CrCo3Te4Br4 (P1)

CrCo3Te4Br4 was derived from CoTeBr (C2/m; itself a constructed crystal) by replacing 25% of the Co by Cr in an ordered pattern.

We optimised the atoms and lattice with plane-wave rVV10 in our DFT code.

Computing times, on virtual CPUs of a shared AMD EPYC server
Method | k-points | One run
rVV10 (our DFT code) | 5×5×4 | 3.9 min on 2 CPUs
r2SCAN+rVV10 (VASP) | 5×5×4 | not given
PBEsol+DMFT (w2dynamics) | 6×6×6 | not given
One run is the wall time to compute the 12-atom cell from scratch, at fixed geometry with those k-points, plus any analysis of its bands, orbitals and charges, which differs between methods. DMFT's k-points and times are for primitive cells, which can have fewer atoms, and one run covers its bands and all the iterations of its loop.

Spin-orbit coupling is left out of the properties listed below, though the crystal holds Te. The formation energy's elemental references include the Br2 molecule. Bulk CrCo3Te4Br4 was computed with parallel spins. At its relaxed geometry under rVV10, the lower of two antiparallel starts ends within 15 meV per magnetic atom, so the true order is left open. The geometry comes from the rVV10 functional, which tends to make lattice constants too large, by up to about 3%.

The crystal is triclinic, P1 (No. 1), with a = 6.956 Å, b = 7.244 Å, c = 7.374 Å, α = 104.8°, β = 105.3°, γ = 115.3°. Its sites are Cr (0.738, 0.234, 0.993); Co (0.748, 0.251, 1/2), (0.253, 0.750, 0.500), (0.251, 0.750, 0.000); Br (0.286, 0.030, 0.829), (0.298, 0.029, 0.332), (0.706, 0.966, 0.662), (0.705, 0.962, 0.171); Te (0.213, 0.482, 0.173), (0.195, 0.478, 0.668), (0.805, 0.535, 0.343), (0.803, 0.535, 0.827).

Method | Band gap (eV) | Formation energy (eV/atom) | Spin moment per atom (μB) | Volume per atom (Å³)
rVV10 | 0.29 | −0.402 | 0.25 | 24.49

The rVV10 gap is so narrow that the bands may be crossed or inverted. The hybrid HISS in our DFT code has no result, as its electronic state failed the program's own checks. Dynamical mean-field theory (PBEsol+DMFT in w2dynamics; U = 8.1 eV and J = 0.88 eV on Co d; U = 5.7 eV and J = 0.7 eV on Cr d; a static U of 3 eV on Br p and 2 eV on Te p) describes the paramagnet at 600 K. Such results depend on U and J, and a gap is typically 0.6 eV off. The paramagnet is an insulator, whose states are 83% Cr and Co d just below the gap and 49% just above. It has a gap of about 0.3 eV and unscreened d moments of up to 3.5 μB.

Its rVV10 energy of mixing from CoTeBr and CrTeBr in the C2/m structure is +17 meV/atom.